Relaxed structures: Im-3m Cr(110) on P-6m2 WC(10-10)

2 cells of Cr(110) on 3 of WC(10-10), with [001] along [1-210]; the film is strained by +1.8% and −1.6% in the plane and −0.1% along its normal. The learned potential PET-MAD placed the film on the substrate, for up to three pairs of terminations. DFT then relaxed up to 6 Å on each side of the interface, with the rest of the substrate held and the rest of the film rigid, and the same atoms of each slab alone.

The interface (C15Cr24W15), relaxed in r2SCAN+rVV10:
54
Lattice="0 2.9049 0 -8.4986 0 0 0 0 36" pbc="T T F"
W -5.668 2.905 6.544
W -2.835 2.905 6.544
W -0.002 2.905 6.544
C -7.086 1.452 7.271
C -4.253 1.452 7.271
C -1.42 1.452 7.271
W -5.667 1.453 8.976
W -2.834 1.453 8.976
W -0.002 1.453 8.976
C -7.087 0 9.832
C -4.254 0 9.832
C -1.421 0 9.832
W -5.666 0 11.506
W -2.833 0 11.506
W 0 0 11.506
C -7.082 1.453 12.344
C -4.249 1.453 12.344
C -1.416 1.453 12.344
W -5.656 1.452 14.009
W -2.833 1.452 14.047
W -0.01 1.452 14.009
C -7.082 2.905 14.789
C -4.234 2.905 14.889
C -1.431 2.905 14.889
W -8.484 2.904 16.497
W -5.681 2.904 16.497
W -2.833 2.904 16.631
C -7.082 1.452 17.068
C -4.278 1.452 17.471
C -1.388 1.452 17.471
Cr -0.843 0 19.044
Cr -7.083 1.455 18.96
Cr -4.824 2.905 19.044
Cr -2.834 1.452 19.077
Cr -7.084 0 21.075
Cr -4.96 1.452 21.119
Cr -0.709 1.452 21.119
Cr -2.834 2.905 21.143
Cr -0.703 0 23.191
Cr -7.084 1.452 23.181
Cr -2.835 1.452 23.202
Cr -4.966 2.905 23.191
Cr -4.959 1.452 25.271
Cr -0.71 1.452 25.271
Cr -7.084 2.905 25.271
Cr -2.835 2.905 25.271
Cr -7.084 1.452 27.354
Cr -2.835 1.452 27.354
Cr -4.959 2.905 27.354
Cr -0.71 2.905 27.354
Cr -4.959 1.452 29.438
Cr -0.71 1.452 29.438
Cr -7.084 2.905 29.438
Cr -2.835 2.905 29.438

The strained slab of Im-3m Cr(110) alone (Cr24), relaxed in r2SCAN+rVV10:
24
Lattice="0 2.9049 0 -8.4986 0 0 0 0 24" pbc="T T F"
Cr -7.085 1.452 6.792
Cr -2.836 1.452 6.792
Cr -4.961 2.904 6.792
Cr -0.712 2.904 6.792
Cr -4.961 1.452 8.875
Cr -0.712 1.452 8.875
Cr -7.085 2.904 8.875
Cr -2.836 2.904 8.875
Cr -7.085 1.452 10.958
Cr -2.836 1.452 10.958
Cr -4.961 2.904 10.958
Cr -0.712 2.904 10.958
Cr -4.961 1.452 13.042
Cr -0.712 1.452 13.042
Cr -7.085 2.904 13.042
Cr -2.836 2.904 13.042
Cr -7.085 1.452 15.125
Cr -2.836 1.452 15.125
Cr -4.961 2.904 15.125
Cr -0.712 2.904 15.125
Cr -4.961 1.452 17.208
Cr -0.712 1.452 17.208
Cr -7.085 2.904 17.208
Cr -2.836 2.904 17.208
